Relaxed point defects in BiReO4 (Cmcm)

Each is one defect in a periodic cell, named by the atoms that it adds and removes. Nearby atoms may have rearranged, and its site needn't be the most stable one. Unless it was free, the lattice is the bulk crystal's, which may come from another functional.

One O vacancy (Bi8O31Re8, net moment 0.4 μB), relaxed in r2SCAN:
47
Lattice="-5.7459 -7.5088 0 -7.6613 0 5.5487 -15.3225 0 0" pbc="T T T"
O -17.036 -7.484 0.006
O -15.312 -2.577 0.009
O -7.661 0 0
O -17.23 -4.689 0.139
O -9.549 -4.742 0.104
O -13.43 -4.68 0.158
Re -21.07 -6.702 0.956
O -19.16 -6.415 1.135
O -7.657 -6.445 1.128
Re -17.245 -6.266 1.38
Re -9.57 -6.301 1.353
Re -13.408 -6.239 1.425
O -11.506 -6.159 1.434
Bi -9.491 -2.859 1.407
Bi -17.253 -2.831 1.395
Bi -13.399 -2.795 1.418
O -15.307 -6.138 1.484
Bi -5.801 -2.997 1.457
O -15.325 -0.231 2.517
O -9.45 -4.76 2.637
O -21.084 -4.75 2.73
O -17.392 -4.723 2.671
O -13.367 -4.655 2.699
O -15.363 -2.854 2.85
O -7.646 -2.759 2.819
O -11.492 0 2.774
O -3.831 0 2.774
O -11.338 -2.786 2.878
O -19.28 -2.749 2.911
O -13.404 -7.278 3.032
Bi -19.239 -4.65 4.142
Bi -15.33 -4.714 4.131
Bi -22.929 -4.512 4.092
O -17.224 -1.35 4.115
O -13.423 -1.371 4.065
Re -15.322 -1.269 4.124
Bi -11.476 -4.678 4.154
Re -19.159 -1.208 4.195
Re -11.485 -1.243 4.169
O -21.072 -1.064 4.421
O -9.57 -1.094 4.414
Re -7.66 -0.807 4.592
O -19.181 -2.766 5.444
O -15.3 -2.828 5.391
O -11.5 -2.819 5.409
O -13.418 -4.932 5.539
O -11.694 -0.025 5.543
